Relaxed structures: β-AlIn0.5Ga0.5O3/β-Al1.25Ga0.75O3 on β-Al0.5Ga1.5O3(001)

Each layer is strained to the substrate's lattice, and an alloy is one ordered cell. In a superlattice, the layers' middles were held while the interfaces relaxed.

A superlattice of the two layers (Al23Ga12In5O60), relaxed in r2SCAN:
100
Lattice="12.142 0 0 0 3.007 0 5.3952 0 28.1171" pbc="T T T"
O 1.699 0 0.525
O 7.928 1.504 0.683
Al 10.794 0 1.127
Ga 4.725 1.504 1.192
O 5.776 0 1.414
O 11.704 1.504 1.419
Al 1.44 1.504 1.644
Al 7.625 0 1.776
O 9.447 0 2.369
O 3.282 1.504 2.369
O 1.311 0 3.05
O 7.446 1.504 3.113
Al 3.119 0 3.718
Al 9.262 1.504 3.769
O 4.995 0 4.01
O 11.082 1.504 4.055
Ga 12.084 0 4.343
Ga 6.022 1.504 4.33
O 2.842 1.504 4.839
O 8.969 0 4.887
O 12.488 0 6.118
O 6.464 1.504 6.102
Al 9.365 0 6.613
Ga 3.293 1.504 6.614
O 4.321 0 6.91
O 10.297 1.504 6.887
Al 6.181 0 7.206
Al 12.175 1.504 7.208
O 8.013 0 7.829
O 1.883 1.504 7.855
O 12.045 0 8.556
O 6.02 1.504 8.57
Al 13.875 0 9.205
Al 7.827 1.504 9.234
O 3.58 0 9.509
O 9.662 1.504 9.513
Ga 10.66 0 9.82
Ga 4.619 1.504 9.824
O 13.596 1.504 10.314
O 7.533 0 10.356
O 11.006 0 11.6
O 5.074 1.504 11.609
Al 7.936 0 12.083
Ga 14.107 1.504 12.06
O 8.833 1.504 12.335
O 2.955 0 12.474
Al 4.849 0 12.75
Al 10.663 1.504 12.683
O 12.614 1.504 13.183
O 6.672 0 13.373
O 10.46 0 14.027
O 4.743 1.504 14.098
In 12.551 0 14.707
Al 6.547 1.504 14.816
O 8.375 1.504 15.105
O 14.594 0 15.234
Al 9.269 0 15.402
Ga 3.481 1.504 15.446
O 6.26 0 15.959
O 11.965 1.504 16.005
O 9.603 0 17.148
O 4.03 1.504 17.172
Ga 12.563 1.504 17.688
Al 6.607 0 17.75
O 13.541 0 18.028
O 7.504 1.504 18.004
Al 9.311 1.504 18.277
In 15.616 0 18.513
O 11.172 1.504 18.873
O 5.519 0 19.216
O 9.114 0 19.7
O 15.603 1.504 20.043
In 11.159 0 20.403
Al 5.322 1.504 20.639
O 13.234 0 20.888
O 7.128 1.504 20.913
Al 8.007 0 21.153
Ga 14.221 1.504 21.246
O 5.014 0 21.77
O 10.682 1.504 21.751
O 8.338 0 22.919
O 14.812 1.504 22.938
Ga 11.273 1.504 23.443
Al 5.345 0 23.536
O 12.265 0 23.761
O 6.23 1.504 23.788
Al 8.049 1.504 24.052
In 14.313 0 24.287
O 9.899 1.504 24.666
O 16.372 0 24.978
O 7.85 0 25.485
O 14.319 1.504 25.823
In 9.892 0 26.227
Al 16.169 1.504 26.368
O 11.991 0 26.588
O 5.831 1.504 26.673
Al 6.716 0 26.892
Ga 12.932 1.504 27.043
O 15.85 0 27.507
O 9.501 1.504 27.603
